Relaxed structures from a DFT study of W on Rh's site at the top of the slip by 1/6[11-2] on (111) in Rh (Fm-3m)

They can include metastable forms and reference structures, such as a clean host or a free molecule. Learned potentials proposed many of the starting structures, and made any amorphous part.

A guest at one site (Rh119W), relaxed in r2SCAN with the slip held:
120
Lattice="8.0634 -4.6554 0 0 9.3109 0 -0.5913 1.2104 22.0072" pbc="T T T"
Rh 5.376 -1.552 1.063
Rh 1.345 0.776 1.066
Rh 4.03 0.776 1.068
Rh 6.719 0.776 1.063
Rh -0.003 3.105 1.069
Rh 2.688 3.103 1.066
Rh 5.378 3.104 1.069
Rh 1.344 5.431 1.064
Rh 4.031 5.431 1.063
Rh 6.72 5.431 1.063
Rh 0 7.759 1.063
Rh 2.688 7.757 1.069
Rh 4.031 -0.775 3.259
Rh 6.721 -0.777 3.257
Rh 0.001 1.552 3.257
Rh 2.688 1.552 3.268
Rh 5.374 1.551 3.259
Rh 1.345 3.879 3.259
Rh 4.03 3.879 3.259
Rh 6.716 3.877 3.256
Rh 0 6.207 3.26
Rh 2.688 6.209 3.258
Rh 5.376 6.208 3.259
Rh 1.345 8.536 3.257
Rh 5.387 -0.006 5.435
Rh 2.688 4.67 5.435
Rh -0.015 9.302 5.427
Rh 6.724 -2.332 5.457
Rh 2.689 0.002 5.461
Rh 1.346 2.327 5.461
Rh 4.031 2.327 5.463
Rh 6.716 2.324 5.458
Rh 0.003 4.655 5.457
Rh 5.372 4.654 5.458
Rh 1.343 6.989 5.457
Rh 4.033 6.987 5.457
Rh 5.378 -1.551 7.649
Rh -0.008 3.11 7.641
Rh 1.347 5.433 7.648
Rh 6.722 5.429 7.646
Rh -0.001 7.762 7.646
Rh 2.689 7.751 7.642
Rh 1.359 0.784 7.666
Rh 4.017 0.784 7.676
Rh 6.717 0.774 7.651
Rh 2.687 3.088 7.675
Rh 5.382 3.107 7.651
Rh 4.028 5.429 7.651
Rh 4.025 -0.769 9.83
Rh 6.718 -0.777 9.833
Rh 0.023 1.564 9.821
Rh 5.357 1.557 9.832
Rh 1.346 3.87 9.827
Rh 4.027 3.861 9.832
Rh 6.728 3.884 9.836
Rh -0.003 6.211 9.837
Rh 2.687 6.207 9.833
Rh 5.377 6.202 9.837
Rh 1.363 8.548 9.822
W 2.67 1.541 9.857
Rh 4.778 -1.893 12.112
Rh 7.466 -1.893 12.116
Rh 0.751 0.433 12.108
Rh 3.454 0.434 12.097
Rh 6.129 0.435 12.115
Rh 2.103 2.774 12.094
Rh 4.785 2.763 12.126
Rh 7.47 2.763 12.115
Rh 0.75 5.085 12.112
Rh 3.442 5.089 12.115
Rh 6.127 5.088 12.114
Rh 2.094 7.412 12.116
Rh 7.476 -3.442 14.295
Rh 3.437 -1.127 14.315
Rh 6.124 -1.116 14.297
Rh 2.098 1.212 14.291
Rh 4.784 1.212 14.303
Rh 7.472 1.211 14.298
Rh 0.743 3.541 14.315
Rh 3.441 3.536 14.302
Rh 6.133 3.541 14.302
Rh 2.095 5.862 14.297
Rh 4.786 5.865 14.299
Rh 0.758 8.196 14.295
Rh 6.128 -2.669 16.489
Rh 2.095 -0.34 16.49
Rh 4.784 -0.341 16.491
Rh 7.47 -0.34 16.492
Rh 0.753 1.985 16.49
Rh 3.44 1.986 16.486
Rh 6.129 1.989 16.492
Rh 2.097 4.314 16.49
Rh 4.787 4.314 16.493
Rh 7.473 4.315 16.49
Rh 0.753 6.641 16.489
Rh 3.44 6.639 16.492
Rh 4.784 -1.894 18.686
Rh 7.472 -1.893 18.686
Rh 0.753 0.435 18.685
Rh 3.441 0.434 18.685
Rh 6.129 0.433 18.683
Rh 2.097 2.762 18.682
Rh 4.784 2.762 18.685
Rh 7.472 2.762 18.684
Rh 0.753 5.09 18.686
Rh 3.44 5.091 18.682
Rh 6.128 5.09 18.685
Rh 2.096 7.418 18.686
Rh 7.472 -3.444 20.878
Rh 3.44 -1.117 20.879
Rh 6.129 -1.117 20.878
Rh 2.097 1.211 20.879
Rh 4.784 1.211 20.879
Rh 7.471 1.21 20.879
Rh 0.754 3.538 20.88
Rh 3.439 3.536 20.88
Rh 6.128 3.539 20.879
Rh 2.097 5.865 20.878
Rh 4.784 5.865 20.879
Rh 0.753 8.194 20.879

A guest at one site (Rh119W), relaxed in r2SCAN with the slip held:
120
Lattice="8.0634 -4.6554 0 0 9.3109 0 -0.5913 1.2104 22.0072" pbc="T T T"
Rh 5.377 -1.553 1.062
Rh 1.344 0.776 1.07
Rh 4.031 0.777 1.063
Rh 6.719 0.776 1.065
Rh 0.001 3.103 1.063
Rh 2.687 3.103 1.063
Rh 5.375 3.103 1.064
Rh 1.344 5.434 1.063
Rh 4.032 5.431 1.065
Rh 6.72 5.431 1.062
Rh 0.001 7.759 1.062
Rh 2.687 7.759 1.063
Rh 4.043 -0.782 3.239
Rh 1.344 3.893 3.239
Rh 6.708 3.873 3.238
Rh 6.725 -0.778 3.262
Rh 5.372 1.548 3.262
Rh 0.002 1.551 3.264
Rh 2.686 1.551 3.265
Rh 4.027 3.878 3.262
Rh -0.001 6.211 3.262
Rh 2.689 6.212 3.262
Rh 5.378 6.205 3.262
Rh 1.344 8.537 3.264
Rh 6.714 -2.325 5.455
Rh 2.676 0.007 5.474
Rh 5.377 -0.002 5.456
Rh 1.345 2.315 5.474
Rh 4.037 2.33 5.455
Rh 6.718 2.329 5.457
Rh 0.002 4.656 5.458
Rh 2.686 4.657 5.457
Rh 5.375 4.654 5.456
Rh 1.344 6.978 5.456
Rh 4.033 6.985 5.458
Rh 0.01 9.315 5.468
Rh 5.374 -1.55 7.648
Rh 6.72 0.777 7.65
Rh 0.008 3.085 7.649
Rh 5.376 3.104 7.646
Rh 1.344 5.429 7.648
Rh 4.032 5.43 7.65
Rh 6.744 5.431 7.646
Rh 0.012 7.781 7.647
W 1.352 0.781 7.685
Rh 4.006 0.773 7.651
Rh 2.673 3.082 7.65
Rh 2.676 7.776 7.651
Rh 4.034 -0.781 9.84
Rh 6.714 -0.775 9.831
Rh -0.004 1.537 9.824
Rh 2.704 1.561 9.833
Rh 5.383 1.554 9.829
Rh 1.341 3.884 9.839
Rh 4.038 3.885 9.829
Rh 6.715 3.878 9.835
Rh 0.004 6.202 9.83
Rh 2.686 6.203 9.831
Rh 5.373 6.213 9.83
Rh 1.328 8.539 9.824
Rh 4.784 -1.894 12.117
Rh 7.471 -1.878 12.132
Rh 0.754 0.435 12.112
Rh 3.437 0.432 12.116
Rh 6.124 0.437 12.113
Rh 2.092 2.761 12.115
Rh 4.78 2.76 12.115
Rh 7.474 2.763 12.109
Rh 0.752 5.09 12.116
Rh 3.441 5.086 12.113
Rh 6.129 5.092 12.11
Rh 2.11 7.408 12.132
Rh 7.472 -3.446 14.295
Rh 3.442 -1.118 14.307
Rh 6.128 -1.117 14.298
Rh 2.095 1.209 14.295
Rh 4.784 1.211 14.298
Rh 7.47 1.212 14.297
Rh 0.753 3.541 14.306
Rh 3.441 3.537 14.298
Rh 6.129 3.539 14.297
Rh 2.097 5.866 14.298
Rh 4.785 5.863 14.297
Rh 0.752 8.194 14.296
Rh 6.128 -2.67 16.489
Rh 2.097 -0.341 16.49
Rh 4.785 -0.341 16.488
Rh 7.473 -0.341 16.49
Rh 0.753 1.985 16.488
Rh 3.44 1.987 16.488
Rh 6.128 1.987 16.489
Rh 2.096 4.315 16.487
Rh 4.785 4.314 16.49
Rh 7.472 4.314 16.488
Rh 0.752 6.642 16.489
Rh 3.44 6.641 16.49
Rh 4.785 -1.893 18.684
Rh 7.472 -1.893 18.684
Rh 0.752 0.435 18.684
Rh 3.439 0.435 18.684
Rh 6.129 0.434 18.684
Rh 2.096 2.761 18.684
Rh 4.783 2.762 18.684
Rh 7.473 2.763 18.684
Rh 0.753 5.09 18.683
Rh 3.441 5.089 18.684
Rh 6.128 5.09 18.683
Rh 2.097 7.417 18.685
Rh 7.473 -3.445 20.878
Rh 3.44 -1.117 20.877
Rh 6.127 -1.116 20.881
Rh 2.095 1.211 20.879
Rh 4.784 1.211 20.876
Rh 7.472 1.21 20.876
Rh 0.753 3.538 20.878
Rh 3.442 3.538 20.882
Rh 6.128 3.538 20.876
Rh 2.097 5.866 20.876
Rh 4.784 5.866 20.876
Rh 0.753 8.191 20.881

A guest at one site (Rh119W), relaxed in r2SCAN with the slip held:
120
Lattice="8.0634 -4.6554 0 0 9.3109 0 -0.5913 1.2104 22.0072" pbc="T T T"
Rh 4.044 0.769 1.043
Rh 1.344 5.446 1.043
Rh 6.707 5.424 1.044
Rh 5.379 -1.555 1.066
Rh 1.344 0.778 1.068
Rh 6.724 0.774 1.067
Rh 0.002 3.103 1.067
Rh 2.686 3.103 1.067
Rh 5.372 3.1 1.066
Rh 4.027 5.43 1.067
Rh -0.001 7.764 1.066
Rh 2.689 7.764 1.067
Rh 4.034 -0.775 3.261
Rh 6.714 -0.773 3.259
Rh 0.009 1.557 3.274
Rh 2.678 1.557 3.275
Rh 5.376 1.55 3.262
Rh 1.344 3.869 3.274
Rh 4.037 3.882 3.259
Rh 6.718 3.88 3.262
Rh 0.002 6.209 3.261
Rh 2.686 6.208 3.262
Rh 5.375 6.206 3.262
Rh 1.344 8.529 3.259
Rh 6.741 -2.328 5.457
Rh 2.678 0.02 5.459
Rh 5.376 0 5.458
W 1.343 2.326 5.455
Rh 4.011 2.328 5.459
Rh 6.72 2.328 5.457
Rh 0.012 4.636 5.457
Rh 2.677 4.637 5.457
Rh 5.375 4.655 5.457
Rh 1.344 6.984 5.457
Rh 4.031 6.983 5.457
Rh 0.01 9.33 5.458
Rh 5.375 -1.549 7.649
Rh 1.343 0.788 7.638
Rh 6.719 0.774 7.649
Rh 0.011 3.097 7.637
Rh 2.675 3.097 7.634
Rh 5.376 3.106 7.649
Rh 4.033 5.43 7.649
Rh 0.002 7.758 7.649
Rh 2.686 7.76 7.649
Rh 4.038 0.773 7.653
Rh 1.345 5.438 7.651
Rh 6.714 5.428 7.652
Rh 4.026 -0.775 9.832
Rh -0.004 1.55 9.835
Rh 2.687 1.556 9.831
Rh 5.373 1.556 9.835
Rh 1.346 3.878 9.83
Rh 6.723 3.881 9.831
Rh -0.002 6.202 9.832
Rh 2.69 6.203 9.834
Rh 5.378 6.21 9.831
Rh 6.71 -0.767 9.86
Rh 4.042 3.884 9.86
Rh 1.348 8.522 9.859
Rh 4.786 -1.893 12.113
Rh 7.475 -1.892 12.116
Rh 0.754 0.436 12.117
Rh 3.441 0.434 12.116
Rh 6.125 0.435 12.119
Rh 2.095 2.761 12.109
Rh 4.784 2.762 12.122
Rh 7.472 2.763 12.112
Rh 0.753 5.091 12.115
Rh 3.439 5.09 12.121
Rh 6.129 5.09 12.112
Rh 2.095 7.415 12.118
Rh 7.472 -3.445 14.297
Rh 3.44 -1.118 14.297
Rh 6.128 -1.118 14.299
Rh 2.097 1.211 14.298
Rh 4.784 1.211 14.298
Rh 7.472 1.21 14.297
Rh 0.754 3.538 14.295
Rh 3.44 3.538 14.299
Rh 6.129 3.539 14.298
Rh 2.096 5.866 14.297
Rh 4.785 5.866 14.299
Rh 0.752 8.194 14.299
Rh 6.129 -2.669 16.488
Rh 2.097 -0.341 16.489
Rh 4.785 -0.342 16.489
Rh 7.473 -0.341 16.489
Rh 0.753 1.987 16.488
Rh 3.439 1.987 16.489
Rh 6.128 1.986 16.488
Rh 2.096 4.313 16.489
Rh 4.784 4.314 16.489
Rh 7.473 4.315 16.489
Rh 0.752 6.641 16.488
Rh 3.44 6.641 16.488
Rh 4.784 -1.894 18.681
Rh 7.472 -1.893 18.683
Rh 0.753 0.432 18.686
Rh 3.441 0.434 18.681
Rh 6.127 0.435 18.686
Rh 2.095 2.763 18.684
Rh 4.785 2.762 18.681
Rh 7.472 2.762 18.681
Rh 0.753 5.09 18.683
Rh 3.442 5.091 18.686
Rh 6.128 5.09 18.681
Rh 2.096 7.418 18.681
Rh 7.472 -3.444 20.875
Rh 3.44 -1.118 20.878
Rh 6.129 -1.118 20.875
Rh 2.096 1.211 20.875
Rh 4.787 1.209 20.874
Rh 7.473 1.21 20.875
Rh 0.753 3.538 20.883
Rh 3.44 3.538 20.875
Rh 6.128 3.538 20.878
Rh 2.096 5.865 20.875
Rh 4.782 5.865 20.875
Rh 0.753 8.197 20.875

A guest at one site (Rh119W), relaxed in r2SCAN with the slip held:
120
Lattice="8.0634 -4.6554 0 0 9.3109 0 -0.5913 1.2104 22.0072" pbc="T T T"
Rh 5.377 -1.551 1.067
Rh 1.353 0.781 1.081
Rh 4.022 0.782 1.08
Rh 6.72 0.774 1.066
Rh -0.006 3.107 1.063
Rh 2.688 3.093 1.08
Rh 5.381 3.106 1.064
Rh 1.346 5.432 1.067
Rh 4.029 5.432 1.066
Rh 6.719 5.429 1.067
Rh -0.002 7.761 1.067
Rh 2.688 7.753 1.064
Rh 4.021 -0.756 3.263
Rh 6.72 -0.776 3.262
Rh 0.021 1.552 3.26
W 2.687 1.551 3.26
Rh 5.355 1.552 3.263
Rh 1.354 3.86 3.261
Rh 4.021 3.86 3.261
Rh 6.72 3.879 3.262
Rh 0 6.207 3.262
Rh 2.688 6.207 3.262
Rh 5.375 6.207 3.262
Rh 1.355 8.555 3.262
Rh 2.688 0.01 5.445
Rh 1.354 2.323 5.444
Rh 4.021 2.321 5.444
Rh 6.719 -2.326 5.458
Rh 5.381 -0.003 5.461
Rh 6.719 2.33 5.458
Rh -0.001 4.655 5.458
Rh 2.688 4.662 5.46
Rh 5.377 4.654 5.457
Rh 1.345 6.983 5.457
Rh 4.03 6.982 5.458
Rh -0.005 9.308 5.46
Rh 5.371 -1.55 7.649
Rh 1.347 0.778 7.649
Rh 4.029 0.776 7.649
Rh 6.716 0.779 7.65
Rh 2.687 3.102 7.647
Rh 1.343 5.426 7.649
Rh 4.032 5.426 7.649
Rh 6.723 5.435 7.649
Rh 0.005 7.761 7.65
Rh -0.013 3.109 7.673
Rh 5.39 3.112 7.672
Rh 2.687 7.745 7.673
Rh 4.032 -0.776 9.837
Rh 6.721 -0.773 9.838
Rh 0 1.55 9.838
Rh 2.688 1.552 9.83
Rh 5.374 1.551 9.837
Rh 1.345 3.88 9.836
Rh 4.03 3.879 9.837
Rh 6.718 3.879 9.837
Rh 0 6.208 9.834
Rh 2.69 6.206 9.837
Rh 5.376 6.207 9.834
Rh 1.343 8.536 9.839
Rh 4.784 -1.893 12.115
Rh 7.472 -1.893 12.117
Rh 0.753 0.435 12.116
Rh 3.44 0.435 12.113
Rh 6.128 0.433 12.113
Rh 2.096 2.761 12.11
Rh 4.785 2.762 12.115
Rh 7.472 2.763 12.115
Rh 0.753 5.09 12.115
Rh 3.44 5.091 12.112
Rh 6.129 5.09 12.115
Rh 2.096 7.418 12.117
Rh 7.472 -3.444 14.297
Rh 3.44 -1.117 14.298
Rh 6.128 -1.117 14.297
Rh 2.097 1.211 14.297
Rh 4.783 1.211 14.296
Rh 7.472 1.21 14.296
Rh 0.754 3.538 14.297
Rh 3.439 3.537 14.296
Rh 6.128 3.538 14.297
Rh 2.097 5.865 14.296
Rh 4.784 5.865 14.296
Rh 0.753 8.194 14.298
Rh 6.128 -2.669 16.486
Rh 2.097 -0.344 16.49
Rh 4.785 -0.341 16.486
Rh 7.47 -0.341 16.49
Rh 0.753 1.986 16.487
Rh 3.439 1.987 16.488
Rh 6.128 1.986 16.485
Rh 2.097 4.314 16.488
Rh 4.786 4.314 16.49
Rh 7.472 4.314 16.486
Rh 0.753 6.642 16.486
Rh 3.44 6.642 16.485
Rh 4.784 -1.893 18.683
Rh 7.473 -1.894 18.679
Rh 0.753 0.435 18.68
Rh 3.44 0.435 18.68
Rh 6.131 0.433 18.679
Rh 2.097 2.763 18.687
Rh 4.784 2.762 18.68
Rh 7.472 2.762 18.683
Rh 0.753 5.089 18.68
Rh 3.44 5.09 18.68
Rh 6.126 5.089 18.68
Rh 2.097 7.421 18.68
Rh 7.46 -3.452 20.856
Rh 3.441 -1.112 20.879
Rh 6.132 -1.121 20.879
Rh 2.096 1.213 20.88
Rh 4.797 1.204 20.856
Rh 7.477 1.209 20.879
Rh 0.754 3.537 20.88
Rh 3.439 3.537 20.88
Rh 6.125 3.534 20.879
Rh 2.097 5.88 20.855
Rh 4.779 5.864 20.879
Rh 0.752 8.199 20.879

A guest at one site (Rh119W), relaxed in r2SCAN with the slip held:
120
Lattice="8.0634 -4.6554 0 0 9.3109 0 -0.5913 1.2104 22.0072" pbc="T T T"
Rh 5.375 -1.551 1.067
W 1.344 0.776 1.066
Rh 4.01 0.776 1.068
Rh 6.721 0.776 1.067
Rh 0.01 3.084 1.065
Rh 2.676 3.084 1.067
Rh 5.376 3.104 1.067
Rh 1.344 5.431 1.067
Rh 4.031 5.431 1.067
Rh 6.741 5.432 1.066
Rh 0.011 7.779 1.067
Rh 2.678 7.778 1.068
Rh 0.01 1.546 3.248
Rh 1.344 8.546 3.249
Rh 4.037 -0.779 3.265
Rh 6.717 -0.777 3.261
Rh 2.679 1.547 3.25
Rh 5.376 1.554 3.263
Rh 1.344 3.886 3.265
Rh 4.034 3.878 3.262
Rh 6.714 3.877 3.265
Rh 0.002 6.207 3.262
Rh 2.686 6.206 3.262
Rh 5.376 6.209 3.262
Rh 6.708 -2.32 5.48
Rh 2.686 0.001 5.458
Rh 5.372 0.003 5.458
Rh 1.343 2.326 5.457
Rh 4.044 2.335 5.482
Rh 6.725 2.329 5.458
Rh -0.001 4.651 5.458
Rh 2.689 4.651 5.458
Rh 5.379 4.659 5.458
Rh 1.344 6.969 5.481
Rh 4.027 6.985 5.458
Rh 0.002 9.312 5.456
Rh 1.344 0.776 7.646
Rh 5.373 -1.551 7.654
Rh 4.032 0.776 7.654
Rh 6.72 0.776 7.651
Rh 0 3.103 7.653
Rh 2.688 3.103 7.654
Rh 5.379 3.105 7.654
Rh 1.344 5.428 7.654
Rh 4.032 5.431 7.651
Rh 6.72 5.432 7.653
Rh 0 7.76 7.653
Rh 2.687 7.759 7.654
Rh 4.032 -0.778 9.831
Rh 6.72 -0.775 9.836
Rh 0.001 1.552 9.831
Rh 2.687 1.552 9.833
Rh 5.375 1.552 9.837
Rh 1.342 3.88 9.831
Rh 4.031 3.879 9.836
Rh 6.719 3.88 9.831
Rh 0.001 6.208 9.836
Rh 2.688 6.208 9.837
Rh 5.377 6.207 9.836
Rh 1.344 8.535 9.833
Rh 4.785 -1.893 12.113
Rh 7.473 -1.894 12.113
Rh 0.752 0.435 12.112
Rh 3.44 0.436 12.113
Rh 6.128 0.434 12.113
Rh 2.098 2.761 12.113
Rh 4.783 2.762 12.114
Rh 7.473 2.763 12.113
Rh 0.752 5.089 12.112
Rh 3.439 5.089 12.113
Rh 6.129 5.09 12.112
Rh 2.097 7.419 12.114
Rh 7.473 -3.445 14.295
Rh 3.44 -1.117 14.294
Rh 6.126 -1.117 14.298
Rh 2.095 1.211 14.296
Rh 4.785 1.21 14.294
Rh 7.472 1.21 14.294
Rh 0.753 3.538 14.295
Rh 3.443 3.54 14.3
Rh 6.128 3.538 14.294
Rh 2.096 5.866 14.294
Rh 4.784 5.866 14.294
Rh 0.753 8.192 14.298
Rh 6.129 -2.67 16.483
Rh 2.096 -0.341 16.484
Rh 4.787 -0.342 16.484
Rh 7.473 -0.342 16.484
Rh 0.753 1.986 16.491
Rh 3.439 1.986 16.485
Rh 6.128 1.986 16.487
Rh 2.095 4.314 16.484
Rh 4.782 4.313 16.484
Rh 7.472 4.315 16.484
Rh 0.753 6.645 16.484
Rh 3.44 6.642 16.487
Rh 4.788 -1.897 18.683
Rh 7.474 -1.894 18.684
Rh 0.753 0.436 18.685
Rh 3.453 0.428 18.661
Rh 6.133 0.433 18.684
Rh 2.095 2.761 18.685
Rh 4.781 2.759 18.684
Rh 7.471 2.768 18.684
Rh 0.752 5.105 18.661
Rh 3.436 5.088 18.684
Rh 6.115 5.083 18.66
Rh 2.098 7.423 18.684
Rh 7.482 -3.44 20.892
Rh 3.442 -1.116 20.879
Rh 6.122 -1.114 20.876
Rh 2.086 1.216 20.893
Rh 4.784 1.208 20.879
Rh 7.474 1.211 20.879
Rh 0.753 3.527 20.892
Rh 3.446 3.541 20.877
Rh 6.127 3.539 20.879
Rh 2.094 5.866 20.879
Rh 4.784 5.864 20.879
Rh 0.753 8.187 20.876
